Relaxed structures from a DFT study of the reaction SiH3* → SiH* + H2(g) (elimination from an adsorbed fragment; the group's H leaves with one of its own H atoms) at the two atoms of one dimer (Si-SiH3 and Si-H) on otherwise H-covered Si(001)-2×1

They can include metastable forms and reference structures, such as a clean host or a free molecule. Learned potentials proposed many of the starting structures, and made any amorphous part.

A slab (H50Si113), relaxed in r2SCAN+rVV10 with the first 64 atoms held:
163
Lattice="15.3748 0 0 0 15.3748 0 0 0 27.5" pbc="T T F"
H 1.922 0.789 6
H 5.766 0.789 6
H 9.609 0.789 6
H 13.453 0.789 6
H 1.922 3.055 6
H 5.766 3.055 6
H 9.609 3.055 6
H 13.453 3.055 6
H 1.922 4.633 6
H 5.766 4.633 6
H 9.609 4.633 6
H 13.453 4.633 6
H 1.922 6.899 6
H 5.766 6.899 6
H 9.609 6.899 6
H 13.453 6.899 6
H 1.922 8.476 6
H 5.766 8.476 6
H 9.609 8.476 6
H 13.453 8.476 6
H 1.922 10.742 6
H 5.766 10.742 6
H 9.609 10.742 6
H 13.453 10.742 6
H 1.922 12.32 6
H 5.766 12.32 6
H 9.609 12.32 6
H 13.453 12.32 6
H 1.922 14.586 6
H 5.766 14.586 6
H 9.609 14.586 6
H 13.453 14.586 6
Si 1.922 1.922 6.968
Si 5.766 1.922 6.968
Si 9.609 1.922 6.968
Si 13.453 1.922 6.968
Si 1.922 5.766 6.968
Si 5.766 5.766 6.968
Si 9.609 5.766 6.968
Si 13.453 5.766 6.968
Si 1.922 9.609 6.968
Si 5.766 9.609 6.968
Si 9.609 9.609 6.968
Si 13.453 9.609 6.968
Si 1.922 13.453 6.968
Si 5.766 13.453 6.968
Si 9.609 13.453 6.968
Si 13.453 13.453 6.968
Si 0 1.922 8.327
Si 3.844 1.922 8.327
Si 7.687 1.922 8.327
Si 11.531 1.922 8.327
Si 0 5.766 8.327
Si 3.844 5.766 8.327
Si 7.687 5.766 8.327
Si 11.531 5.766 8.327
Si 0 9.609 8.327
Si 3.844 9.609 8.327
Si 7.687 9.609 8.327
Si 11.531 9.609 8.327
Si 0 13.453 8.327
Si 3.844 13.453 8.327
Si 7.687 13.453 8.327
Si 11.531 13.453 8.327
Si 3.876 0 9.684
Si 7.654 0 9.684
Si 11.564 0 9.684
Si 15.342 0 9.684
Si 3.877 3.844 9.684
Si 7.654 3.844 9.684
Si 11.565 3.843 9.683
Si 15.342 3.844 9.684
Si 3.876 7.687 9.684
Si 7.654 7.687 9.684
Si 11.563 7.687 9.684
Si 15.342 7.687 9.684
Si 3.877 11.531 9.684
Si 7.654 11.531 9.684
Si 11.565 11.531 9.683
Si 15.342 11.531 9.684
Si 1.922 0 10.958
Si 9.609 0 10.958
Si 1.922 3.844 10.958
Si 9.61 3.842 10.956
Si 1.922 7.687 10.959
Si 9.609 7.687 10.958
Si 1.922 11.531 10.958
Si 9.61 11.533 10.956
Si 5.765 0 11.125
Si 13.452 0 11.126
Si 5.765 3.845 11.127
Si 13.453 3.843 11.125
Si 5.765 7.687 11.126
Si 13.452 7.687 11.126
Si 5.765 11.53 11.127
Si 13.453 11.532 11.125
Si 1.922 1.922 12.274
Si 9.609 1.922 12.273
Si 1.922 5.765 12.275
Si 9.61 5.763 12.271
Si 1.922 9.609 12.275
Si 9.61 9.612 12.271
Si 1.922 13.453 12.274
Si 9.609 13.453 12.273
Si 5.765 1.922 12.527
Si 13.452 1.922 12.528
Si 5.765 5.767 12.529
Si 13.452 5.764 12.526
Si 5.765 9.608 12.529
Si 13.452 9.611 12.526
Si 5.765 13.453 12.527
Si 13.452 13.453 12.528
Si 0.109 1.922 13.768
Si 3.734 1.922 13.768
Si 7.796 1.922 13.765
Si 11.421 1.922 13.768
Si 0.107 5.764 13.766
Si 3.733 5.766 13.771
Si 7.799 5.767 13.764
Si 11.42 5.762 13.766
Si 0.107 9.61 13.766
Si 3.734 9.608 13.771
Si 7.8 9.608 13.764
Si 11.421 9.612 13.766
Si 0.109 13.453 13.767
Si 3.734 13.453 13.768
Si 7.796 13.453 13.766
Si 11.421 13.453 13.768
Si 0.717 0 14.987
Si 3.126 0 14.987
Si 8.404 0 14.986
Si 10.812 0 14.987
Si 0.717 3.844 14.987
Si 3.126 3.843 14.988
Si 8.402 3.843 14.986
Si 10.811 3.843 14.988
Si 0.71 7.687 14.983
Si 3.117 7.687 14.989
Si 8.404 7.687 14.994
Si 10.813 7.687 14.979
Si 0.717 11.531 14.987
Si 3.126 11.531 14.988
Si 8.402 11.531 14.986
Si 10.811 11.531 14.989
H 0.182 -0.001 16.38
H 3.661 0 16.381
H 7.868 0 16.379
H 11.347 0 16.381
H 0.181 3.844 16.38
H 3.66 3.843 16.382
H 7.864 3.838 16.379
H 11.346 3.845 16.382
H 0.175 7.687 16.377
H 3.636 7.687 16.387
H 11.346 7.688 16.375
H 0.181 11.53 16.38
H 3.66 11.532 16.382
H 7.864 11.535 16.379
H 11.346 11.53 16.382
H 6.1 7.712 17.168
Si 7.586 7.69 17.181
H 8.039 6.474 17.904
H 8.074 8.889 17.911

A slab (H48Si113), relaxed in r2SCAN+rVV10 with the first 64 atoms held:
161
Lattice="15.3748 0 0 0 15.3748 0 0 0 27.5" pbc="T T F"
H 1.922 0.789 6
H 5.766 0.789 6
H 9.609 0.789 6
H 13.453 0.789 6
H 1.922 3.055 6
H 5.766 3.055 6
H 9.609 3.055 6
H 13.453 3.055 6
H 1.922 4.633 6
H 5.766 4.633 6
H 9.609 4.633 6
H 13.453 4.633 6
H 1.922 6.899 6
H 5.766 6.899 6
H 9.609 6.899 6
H 13.453 6.899 6
H 1.922 8.476 6
H 5.766 8.476 6
H 9.609 8.476 6
H 13.453 8.476 6
H 1.922 10.742 6
H 5.766 10.742 6
H 9.609 10.742 6
H 13.453 10.742 6
H 1.922 12.32 6
H 5.766 12.32 6
H 9.609 12.32 6
H 13.453 12.32 6
H 1.922 14.586 6
H 5.766 14.586 6
H 9.609 14.586 6
H 13.453 14.586 6
Si 1.922 1.922 6.968
Si 5.766 1.922 6.968
Si 9.609 1.922 6.968
Si 13.453 1.922 6.968
Si 1.922 5.766 6.968
Si 5.766 5.766 6.968
Si 9.609 5.766 6.968
Si 13.453 5.766 6.968
Si 1.922 9.609 6.968
Si 5.766 9.609 6.968
Si 9.609 9.609 6.968
Si 13.453 9.609 6.968
Si 1.922 13.453 6.968
Si 5.766 13.453 6.968
Si 9.609 13.453 6.968
Si 13.453 13.453 6.968
Si 0 1.922 8.327
Si 3.844 1.922 8.327
Si 7.687 1.922 8.327
Si 11.531 1.922 8.327
Si 0 5.766 8.327
Si 3.844 5.766 8.327
Si 7.687 5.766 8.327
Si 11.531 5.766 8.327
Si 0 9.609 8.327
Si 3.844 9.609 8.327
Si 7.687 9.609 8.327
Si 11.531 9.609 8.327
Si 0 13.453 8.327
Si 3.844 13.453 8.327
Si 7.687 13.453 8.327
Si 11.531 13.453 8.327
Si 3.876 0 9.684
Si 7.655 0 9.685
Si 11.562 0 9.685
Si 15.341 0 9.685
Si 3.876 3.844 9.684
Si 7.65 3.842 9.679
Si 11.567 3.842 9.679
Si 15.343 3.843 9.683
Si 3.879 7.687 9.687
Si 7.658 7.688 9.689
Si 11.557 7.687 9.689
Si 15.34 7.688 9.687
Si 3.878 11.531 9.685
Si 7.651 11.533 9.679
Si 11.569 11.533 9.678
Si 15.344 11.531 9.684
Si 9.608 3.835 10.94
Si 9.611 11.541 10.94
Si 1.922 0 10.958
Si 9.609 0 10.962
Si 1.922 3.844 10.959
Si 1.922 7.687 10.959
Si 9.607 7.687 10.978
Si 1.923 11.531 10.959
Si 5.765 0 11.125
Si 13.451 0.001 11.127
Si 5.765 3.843 11.126
Si 13.454 3.841 11.123
Si 5.769 7.686 11.132
Si 13.448 7.687 11.129
Si 5.767 11.53 11.128
Si 13.455 11.535 11.124
Si 1.921 1.922 12.274
Si 9.607 1.925 12.271
Si 9.595 5.741 12.27
Si 1.921 5.765 12.275
Si 1.925 9.609 12.275
Si 9.602 9.633 12.27
Si 1.922 13.453 12.275
Si 9.608 13.45 12.272
Si 5.764 1.921 12.527
Si 13.452 1.923 12.53
Si 5.767 5.761 12.533
Si 13.455 5.761 12.528
Si 5.772 9.61 12.535
Si 13.46 9.614 12.527
Si 5.765 13.453 12.527
Si 13.453 13.453 12.53
Si 0.109 1.922 13.768
Si 3.734 1.922 13.768
Si 7.795 1.921 13.766
Si 11.418 1.926 13.768
Si 7.796 5.746 13.779
Si 11.416 5.72 13.758
Si 0.11 5.764 13.77
Si 3.734 5.765 13.769
Si 0.113 9.61 13.771
Si 3.736 9.609 13.771
Si 7.806 9.624 13.778
Si 11.423 9.669 13.761
Si 0.11 13.453 13.768
Si 3.735 13.453 13.768
Si 7.796 13.45 13.766
Si 11.419 13.456 13.768
Si 10.719 7.695 14.801
Si 0.718 0 14.988
Si 3.126 0 14.987
Si 8.402 -0.001 14.982
Si 10.81 0.003 14.984
Si 0.718 3.842 14.989
Si 3.126 3.843 14.989
Si 8.393 3.83 15.008
Si 10.798 3.828 15.014
Si 0.718 7.687 14.989
Si 3.127 7.687 14.989
Si 8.349 7.68 14.988
Si 0.72 11.533 14.99
Si 3.128 11.531 14.989
Si 8.396 11.541 15.01
Si 10.801 11.556 15.017
H 0.182 0 16.382
H 3.661 0 16.381
H 7.867 -0.001 16.376
H 11.346 0.002 16.378
H 0.182 3.843 16.383
H 3.662 3.843 16.382
H 7.853 3.818 16.399
H 11.352 3.833 16.4
H 11.016 7.541 16.376
H 0.181 7.687 16.382
H 3.661 7.686 16.383
H 0.183 11.532 16.383
H 3.664 11.533 16.383
H 11.355 11.549 16.402
H 7.855 11.552 16.4
Si 9.389 7.581 17.113
H 9.531 9.099 17.116
